Relaxed structures: Fm-3m YH2(110) on Pnma Sb2S3(101)

3 cells of YH2(110) on 1 of Sb2S3(101), with [1-10] along [010]; the film is strained by +4.6% and +2.9% in the plane and −1.3% along its normal. The learned potential PET-MAD placed the film on the substrate, for up to three pairs of terminations. DFT then relaxed up to 6 Å on each side of the interface, with the rest of the substrate held and the rest of the film rigid, and the same atoms of each slab alone.

The interface (42 H, 36 S, 24 Sb and 21 Y atoms), relaxed in r2SCAN+rVV10:
123
Lattice="3.8389 0 0 0 16.0262 0 0 0 50.4" pbc="T T F"
S 2.878 14.323 7.019
S 0.963 11.507 8.338
Sb 0.959 13.998 8.596
S 0.954 8.05 8.736
Sb 2.872 6.458 9.089
Sb 2.887 10.725 10.03
S 0.957 4.126 10.107
Sb 2.879 2.115 10.59
S 2.88 12.975 10.99
S 0.958 0.448 11.374
S 2.874 6.793 11.55
S 0.963 10.221 12.115
Sb 0.95 5.087 12.369
S 2.881 3.066 12.846
Sb 0.956 12.537 12.948
Sb 0.96 0.814 13.885
S 2.879 15.173 14.024
Sb 2.879 9.296 14.345
S 2.879 11.801 14.67
S 2.879 6.206 14.997
S 0.96 9.19 16.014
S 0.96 3.594 16.341
Sb 0.96 6.1 16.667
S 0.96 0.222 16.987
Sb 2.879 14.581 17.126
Sb 2.879 2.832 18.05
S 0.96 12.333 18.133
Sb 2.879 10.304 18.602
S 2.879 5.137 18.935
S 0.96 8.61 19.398
S 2.879 14.956 19.625
S 0.96 2.402 20.088
Sb 0.96 13.263 20.421
S 2.879 11.233 20.89
Sb 0.96 4.708 20.973
Sb 0.96 8.985 21.897
S 2.879 7.317 22.036
Sb 2.879 1.44 22.356
S 2.879 3.946 22.682
S 2.879 14.377 23.009
S 0.96 1.334 24.026
S 0.96 11.765 24.353
Sb 0.96 14.271 24.678
S 0.96 8.393 24.999
Sb 2.879 6.726 25.138
Sb 2.816 11.161 26.014
S 0.633 4.349 26.309
Sb 2.69 2.47 26.742
S 2.952 13.422 26.839
S 0.536 0.628 27.449
S 2.627 6.906 27.697
S 1.265 10.158 28.072
Sb 0.531 5.261 28.685
S 2.615 3.353 29.103
Sb 1.724 13.77 29.393
Sb 3.167 9.352 29.551
Sb 3.646 15.921 29.678
S 3.351 11.538 30.614
S 1.431 8.557 31.856
S 1.543 14.03 32.031
Y 1.529 0.67 32.383
H 3.438 2.002 32.429
H 3.384 4.583 32.362
Y 1.449 5.904 32.391
Y 1.456 11.284 32.583
H 3.369 6.699 32.877
H 3.37 10.331 33.14
H 3.447 15.98 33.095
H 3.404 12.173 33.39
Y 3.366 8.503 33.982
Y 3.427 14.077 34.104
H 1.495 1.995 34.198
Y 3.409 3.303 34.237
H 1.48 4.593 34.195
H 1.453 7.165 34.257
H 1.509 15.444 34.305
H 1.459 9.9 34.4
H 1.491 12.76 34.456
H 3.406 1.916 36.021
H 3.397 4.675 36.036
H 3.391 7.277 36.013
H 3.393 9.969 36.027
H 3.404 12.655 36.046
H 3.411 15.359 36.038
Y 1.486 0.682 36.099
Y 1.475 5.912 36.067
Y 1.48 11.31 36.122
H 1.482 1.984 37.877
Y 3.4 3.299 37.875
H 1.48 4.613 37.873
H 1.482 7.326 37.877
Y 3.4 8.641 37.875
H 1.48 9.955 37.873
H 1.482 12.668 37.877
Y 3.4 13.983 37.875
H 1.48 15.297 37.873
Y 1.482 0.626 39.672
H 3.401 1.961 39.684
H 3.4 4.637 39.688
Y 1.482 5.968 39.672
H 3.401 7.303 39.684
H 3.4 9.979 39.688
Y 1.482 11.31 39.672
H 3.401 12.645 39.684
H 3.4 15.321 39.688
H 1.485 2.022 41.493
H 1.482 4.576 41.488
H 1.485 7.364 41.493
H 1.482 9.918 41.488
H 1.485 12.706 41.493
H 1.482 15.26 41.488
Y 3.405 3.297 41.566
Y 3.405 8.639 41.566
Y 3.405 13.981 41.566
Y 1.492 0.624 43.102
Y 1.492 5.966 43.102
Y 1.492 11.308 43.102
H 3.406 1.846 43.402
H 3.411 4.751 43.399
H 3.406 7.188 43.402
H 3.411 10.093 43.399
H 3.406 12.53 43.402
H 3.411 15.435 43.399

The slab of Pnma Sb2S3(101) alone (36 S and 24 Sb atoms), relaxed in r2SCAN+rVV10:
60
Lattice="3.8389 0 0 0 16.0262 0 0 0 38.4" pbc="T T F"
S 2.878 14.323 6.716
S 0.963 11.507 8.036
Sb 0.959 13.998 8.293
S 0.954 8.05 8.434
Sb 2.872 6.458 8.787
Sb 2.887 10.725 9.727
S 0.957 4.126 9.804
Sb 2.879 2.115 10.287
S 2.88 12.975 10.687
S 0.958 0.448 11.072
S 2.874 6.793 11.247
S 0.963 10.221 11.813
Sb 0.95 5.087 12.066
S 2.881 3.066 12.544
Sb 0.956 12.537 12.646
Sb 0.96 0.814 13.583
S 2.879 15.173 13.722
Sb 2.879 9.296 14.042
S 2.879 11.801 14.368
S 2.879 6.206 14.695
S 0.96 9.19 15.712
S 0.96 3.594 16.039
Sb 0.96 6.1 16.364
S 0.96 0.222 16.685
Sb 2.879 14.581 16.824
Sb 2.879 2.832 17.748
S 0.96 12.333 17.83
Sb 2.879 10.304 18.3
S 2.879 5.137 18.632
S 0.96 8.61 19.095
S 2.879 14.956 19.323
S 0.96 2.402 19.786
Sb 0.96 13.263 20.118
S 2.879 11.233 20.587
Sb 0.96 4.708 20.67
Sb 0.96 8.985 21.594
S 2.879 7.317 21.733
Sb 2.879 1.44 22.053
S 2.879 3.946 22.379
S 2.879 14.377 22.706
S 0.96 1.334 23.723
S 0.96 11.765 24.05
Sb 0.96 14.271 24.376
S 0.96 8.393 24.696
Sb 2.879 6.726 24.835
Sb 2.88 11.01 25.776
S 0.961 4.444 25.887
Sb 2.884 2.429 26.36
S 2.878 13.313 26.647
S 0.962 0.72 27.196
S 2.879 7.089 27.342
S 0.958 10.557 27.741
Sb 0.958 5.414 28.134
S 2.88 3.397 28.618
Sb 0.955 12.805 28.719
Sb 0.96 1.053 29.659
S 2.88 15.488 29.997
Sb 2.876 9.519 30.139
S 2.876 12.01 30.402
S 0.957 9.194 31.718

The strained slab of Fm-3m YH2(110) alone (42 H and 21 Y atoms), relaxed in r2SCAN+rVV10:
63
Lattice="3.8389 0 0 0 16.0262 0 0 0 25.6" pbc="T T F"
H 3.4 1.843 7.307
H 3.4 4.724 7.308
H 3.4 7.185 7.307
H 3.399 10.066 7.308
H 3.4 12.528 7.306
H 3.399 15.408 7.307
Y 1.48 0.613 7.55
Y 1.48 11.297 7.55
Y 1.48 5.955 7.55
Y 3.398 3.284 9.12
Y 3.398 8.626 9.12
Y 3.398 13.968 9.12
H 1.478 2.01 9.175
H 1.478 4.559 9.176
H 1.478 7.352 9.175
H 1.478 9.9 9.176
H 1.478 12.694 9.175
H 1.478 15.243 9.176
Y 1.476 0.613 10.998
H 3.395 1.939 10.99
H 3.395 4.629 10.99
Y 1.475 5.955 10.998
H 3.395 7.281 10.991
H 3.395 9.971 10.99
Y 1.475 11.297 10.998
H 3.395 12.623 10.991
H 3.395 15.313 10.99
H 1.476 1.969 12.802
Y 3.394 3.283 12.8
H 1.474 4.598 12.798
H 1.476 7.311 12.802
Y 3.394 8.625 12.8
H 1.474 9.94 12.798
H 1.476 12.653 12.802
Y 3.394 13.967 12.8
H 1.474 15.282 12.798
Y 1.476 0.611 14.597
H 3.394 1.945 14.609
H 3.394 4.622 14.613
Y 1.476 5.953 14.597
H 3.394 7.287 14.609
H 3.394 9.964 14.613
Y 1.476 11.295 14.597
H 3.394 12.63 14.609
H 3.394 15.306 14.613
H 1.479 2.007 16.418
H 1.476 4.56 16.413
H 1.479 7.349 16.418
H 1.476 9.902 16.413
H 1.479 12.691 16.418
H 1.476 15.245 16.413
Y 3.399 3.281 16.491
Y 3.399 8.624 16.491
Y 3.399 13.966 16.491
Y 1.486 0.609 18.027
Y 1.486 5.951 18.027
Y 1.486 11.293 18.027
H 3.4 1.83 18.327
H 3.405 4.736 18.324
H 3.4 7.172 18.327
H 3.405 10.078 18.324
H 3.4 12.514 18.327
H 3.405 15.42 18.324
